Relaxed structures from a DFT study of CH3CHCH adsorbed on Ru(10-11)

They can include metastable forms and reference structures, such as a clean host or a free molecule. Learned potentials proposed many of the starting structures, and made any amorphous part.

A slab (C3H5Ru56), relaxed in rev-vdW-DF2 with the first 28 atoms held:
64
Lattice="9.7555 0 0 -4.8777 9.4871 0 0 0 25" pbc="T T F"
Ru 3.493 0 6
Ru 8.371 1.355 6
Ru 3.493 2.711 6
Ru -1.385 4.066 6
Ru 3.493 5.421 6
Ru -1.385 6.777 6
Ru 3.493 8.132 6
Ru 0.866 0 6.343
Ru 5.743 1.355 6.343
Ru 0.866 2.711 6.343
Ru 5.744 4.066 6.343
Ru 0.866 5.421 6.343
Ru 5.744 6.777 6.343
Ru 0.866 8.132 6.343
Ru 7.241 0 8.058
Ru 2.363 1.355 8.058
Ru 7.241 2.711 8.058
Ru 2.363 4.066 8.058
Ru -2.515 5.421 8.058
Ru 2.363 6.777 8.058
Ru -2.515 8.132 8.058
Ru 4.614 0 8.401
Ru -0.264 1.355 8.401
Ru 4.614 2.711 8.401
Ru -0.264 4.066 8.401
Ru 4.614 5.421 8.401
Ru -0.264 6.777 8.401
Ru 4.614 8.132 8.401
Ru 1.225 2.718 10.133
Ru 1.228 5.419 10.149
Ru 1.234 0.014 10.154
Ru 6.098 1.367 10.157
Ru 6.106 4.063 10.16
Ru 6.1 6.785 10.155
Ru 1.225 8.146 10.158
Ru 8.358 0.003 10.48
Ru 3.466 1.36 10.49
Ru 8.354 2.716 10.477
Ru 3.49 4.068 10.487
Ru -1.409 5.422 10.485
Ru 3.474 6.78 10.483
Ru -1.407 8.133 10.477
Ru 0.116 1.368 12.127
Ru 0.148 4.068 12.142
Ru 5.021 5.44 12.141
Ru 0.137 6.78 12.136
Ru 5.022 8.146 12.134
Ru 0.151 9.461 12.127
Ru 5.005 2.722 12.203
Ru 7.252 1.35 12.424
Ru 7.248 4.073 12.434
Ru 2.344 5.446 12.425
Ru -2.531 6.778 12.428
Ru 2.355 8.135 12.432
Ru 2.314 2.774 12.53
Ru -2.501 9.419 12.521
H 4.835 1.863 13.859
C 2.738 1.282 14.001
C 3.758 2.284 14.121
H 2.046 1.155 14.851
H 4.446 4.073 15.138
C 3.852 3.172 15.346
H 2.849 3.485 15.67
H 4.331 2.629 16.179

A slab (C3H5Ru56), relaxed in rev-vdW-DF2 with the first 28 atoms held:
64
Lattice="9.7555 0 0 -4.8777 9.4871 0 0 0 25" pbc="T T F"
Ru 3.493 0 6
Ru 8.371 1.355 6
Ru 3.493 2.711 6
Ru -1.385 4.066 6
Ru 3.493 5.421 6
Ru -1.385 6.777 6
Ru 3.493 8.132 6
Ru 0.866 0 6.343
Ru 5.743 1.355 6.343
Ru 0.866 2.711 6.343
Ru 5.744 4.066 6.343
Ru 0.866 5.421 6.343
Ru 5.744 6.777 6.343
Ru 0.866 8.132 6.343
Ru 7.241 0 8.058
Ru 2.363 1.355 8.058
Ru 7.241 2.711 8.058
Ru 2.363 4.066 8.058
Ru -2.515 5.421 8.058
Ru 2.363 6.777 8.058
Ru -2.515 8.132 8.058
Ru 4.614 0 8.401
Ru -0.264 1.355 8.401
Ru 4.614 2.711 8.401
Ru -0.264 4.066 8.401
Ru 4.614 5.421 8.401
Ru -0.264 6.777 8.401
Ru 4.614 8.132 8.401
Ru 6.098 1.359 10.148
Ru 1.232 8.142 10.149
Ru 1.227 0.015 10.168
Ru 1.224 2.719 10.152
Ru 6.102 4.072 10.152
Ru 1.218 5.434 10.153
Ru 6.098 6.773 10.152
Ru 8.371 0.001 10.486
Ru 3.478 1.372 10.478
Ru 8.35 2.723 10.488
Ru 3.469 4.067 10.489
Ru -1.401 5.423 10.493
Ru 3.484 6.786 10.482
Ru -1.405 8.127 10.477
Ru 5.002 0.006 12.138
Ru 0.11 1.404 12.145
Ru 5.018 2.706 12.144
Ru 0.138 4.083 12.15
Ru 4.988 5.39 12.137
Ru 0.131 6.788 12.142
Ru 5.028 8.137 12.181
Ru 7.219 1.347 12.424
Ru 2.346 2.743 12.424
Ru 7.221 4.058 12.43
Ru 2.345 5.443 12.425
Ru 2.341 8.139 12.422
Ru 2.384 0.055 12.509
Ru -2.504 6.73 12.471
C -3.51 8.156 13.822
H -3.003 7.186 14.257
C -3.231 9.295 14.626
H 0.833 0.529 14.766
H -1.368 8.589 15.475
C -2.18 9.295 15.704
H 3.137 0.81 15.823
H -2.63 9.014 16.673

A slab (C3H5Ru56), relaxed in rev-vdW-DF2 with the first 28 atoms held:
64
Lattice="9.7555 0 0 -4.8777 9.4871 0 0 0 25" pbc="T T F"
Ru 3.493 0 6
Ru 8.371 1.355 6
Ru 3.493 2.711 6
Ru -1.385 4.066 6
Ru 3.493 5.421 6
Ru -1.385 6.777 6
Ru 3.493 8.132 6
Ru 0.866 0 6.343
Ru 5.743 1.355 6.343
Ru 0.866 2.711 6.343
Ru 5.744 4.066 6.343
Ru 0.866 5.421 6.343
Ru 5.744 6.777 6.343
Ru 0.866 8.132 6.343
Ru 7.241 0 8.058
Ru 2.363 1.355 8.058
Ru 7.241 2.711 8.058
Ru 2.363 4.066 8.058
Ru -2.515 5.421 8.058
Ru 2.363 6.777 8.058
Ru -2.515 8.132 8.058
Ru 4.614 0 8.401
Ru -0.264 1.355 8.401
Ru 4.614 2.711 8.401
Ru -0.264 4.066 8.401
Ru 4.614 5.421 8.401
Ru -0.264 6.777 8.401
Ru 4.614 8.132 8.401
Ru 6.108 1.355 10.148
Ru 1.223 2.718 10.147
Ru 1.227 5.425 10.148
Ru 1.219 0.013 10.154
Ru 6.118 4.077 10.17
Ru 6.099 6.782 10.156
Ru 1.222 8.143 10.154
Ru -1.384 5.457 10.445
Ru 8.355 0.004 10.489
Ru 3.496 1.372 10.496
Ru 8.346 2.72 10.481
Ru 3.493 4.061 10.492
Ru 3.47 6.788 10.485
Ru -1.411 8.139 10.486
Ru 0.133 1.358 12.145
Ru 0.114 4.088 12.14
Ru 4.997 5.451 12.139
Ru 0.126 6.776 12.14
Ru 0.112 9.46 12.143
Ru 4.974 2.713 12.219
Ru 5.014 8.144 12.151
Ru 2.34 0.005 12.426
Ru 2.316 2.725 12.417
Ru 2.337 5.428 12.422
Ru -2.536 6.77 12.426
Ru 2.338 8.12 12.425
Ru 7.267 1.319 12.467
Ru 7.241 4.083 12.502
C 6.388 2.82 13.848
H 6.943 1.863 14.26
C 5.119 2.966 14.479
H 4.777 3.99 14.666
H 4.851 0.91 15.116
C 4.535 1.926 15.397
H 3.434 1.957 15.382
H 4.857 2.12 16.436

A slab (C3H5Ru56), relaxed in rev-vdW-DF2 with the first 28 atoms held:
64
Lattice="9.7555 0 0 -4.8777 9.4871 0 0 0 25" pbc="T T F"
Ru 3.493 0 6
Ru 8.371 1.355 6
Ru 3.493 2.711 6
Ru -1.385 4.066 6
Ru 3.493 5.421 6
Ru -1.385 6.777 6
Ru 3.493 8.132 6
Ru 0.866 0 6.343
Ru 5.743 1.355 6.343
Ru 0.866 2.711 6.343
Ru 5.744 4.066 6.343
Ru 0.866 5.421 6.343
Ru 5.744 6.777 6.343
Ru 0.866 8.132 6.343
Ru 7.241 0 8.058
Ru 2.363 1.355 8.058
Ru 7.241 2.711 8.058
Ru 2.363 4.066 8.058
Ru -2.515 5.421 8.058
Ru 2.363 6.777 8.058
Ru -2.515 8.132 8.058
Ru 4.614 0 8.401
Ru -0.264 1.355 8.401
Ru 4.614 2.711 8.401
Ru -0.264 4.066 8.401
Ru 4.614 5.421 8.401
Ru -0.264 6.777 8.401
Ru 4.614 8.132 8.401
Ru 1.224 8.139 10.145
Ru 1.239 0.009 10.168
Ru 6.102 1.358 10.154
Ru 1.223 2.716 10.151
Ru 6.102 4.075 10.156
Ru 1.233 5.436 10.151
Ru 6.112 6.777 10.155
Ru 3.48 1.369 10.477
Ru 8.349 2.716 10.481
Ru 3.473 4.069 10.489
Ru -1.387 5.407 10.457
Ru 3.503 6.794 10.497
Ru -1.407 8.129 10.484
Ru 3.491 9.479 10.489
Ru 5.011 0.01 12.136
Ru 0.105 1.399 12.132
Ru 5.006 2.706 12.147
Ru 0.127 4.086 12.14
Ru 5.015 5.416 12.146
Ru 0.145 6.771 12.13
Ru 4.997 8.151 12.193
Ru 7.216 1.357 12.428
Ru 2.338 2.73 12.42
Ru 7.222 4.062 12.428
Ru 2.347 5.426 12.43
Ru 2.325 8.138 12.421
Ru 2.353 0.048 12.511
Ru -2.502 6.712 12.491
H 5.095 8.185 14.034
C -2.46 7.991 14.05
C -3.643 8.769 14.214
H -1.641 8.031 14.782
H 0.176 0.922 15.169
C 0.966 0.191 15.398
H 1.879 0.743 15.664
H -4.232 9.087 16.274

A slab (C3H5Ru56), relaxed in rev-vdW-DF2 with the first 28 atoms held:
64
Lattice="9.7555 0 0 -4.8777 9.4871 0 0 0 25" pbc="T T F"
Ru 3.493 0 6
Ru 8.371 1.355 6
Ru 3.493 2.711 6
Ru -1.385 4.066 6
Ru 3.493 5.421 6
Ru -1.385 6.777 6
Ru 3.493 8.132 6
Ru 0.866 0 6.343
Ru 5.743 1.355 6.343
Ru 0.866 2.711 6.343
Ru 5.744 4.066 6.343
Ru 0.866 5.421 6.343
Ru 5.744 6.777 6.343
Ru 0.866 8.132 6.343
Ru 7.241 0 8.058
Ru 2.363 1.355 8.058
Ru 7.241 2.711 8.058
Ru 2.363 4.066 8.058
Ru -2.515 5.421 8.058
Ru 2.363 6.777 8.058
Ru -2.515 8.132 8.058
Ru 4.614 0 8.401
Ru -0.264 1.355 8.401
Ru 4.614 2.711 8.401
Ru -0.264 4.066 8.401
Ru 4.614 5.421 8.401
Ru -0.264 6.777 8.401
Ru 4.614 8.132 8.401
Ru 1.244 0.008 10.126
Ru 1.214 8.139 10.124
Ru 6.105 1.352 10.152
Ru 1.222 2.72 10.152
Ru 6.099 4.072 10.158
Ru 1.234 5.434 10.15
Ru 6.101 6.793 10.154
Ru 3.47 1.364 10.485
Ru 8.354 2.707 10.483
Ru 3.47 4.073 10.485
Ru -1.401 5.42 10.478
Ru 3.465 6.79 10.495
Ru -1.403 8.138 10.474
Ru 3.496 9.474 10.502
Ru 0.149 1.375 12.137
Ru 5.016 2.707 12.142
Ru 0.139 4.073 12.135
Ru 5.043 5.406 12.123
Ru 0.101 6.784 12.133
Ru 0.148 9.484 12.142
Ru 4.999 8.119 12.244
Ru 7.224 1.375 12.427
Ru 2.346 2.712 12.429
Ru 7.237 4.061 12.429
Ru -2.51 6.771 12.434
Ru -2.526 9.482 12.424
Ru 2.349 5.401 12.478
Ru 2.303 8.159 12.534
C 3.914 7.908 13.943
H 3.41 5.806 14.014
C 2.957 6.872 14.216
H 4.065 8.67 14.722
H 1.253 6.224 15.4
C 2.134 6.875 15.489
H 1.791 7.893 15.723
H 2.743 6.512 16.335
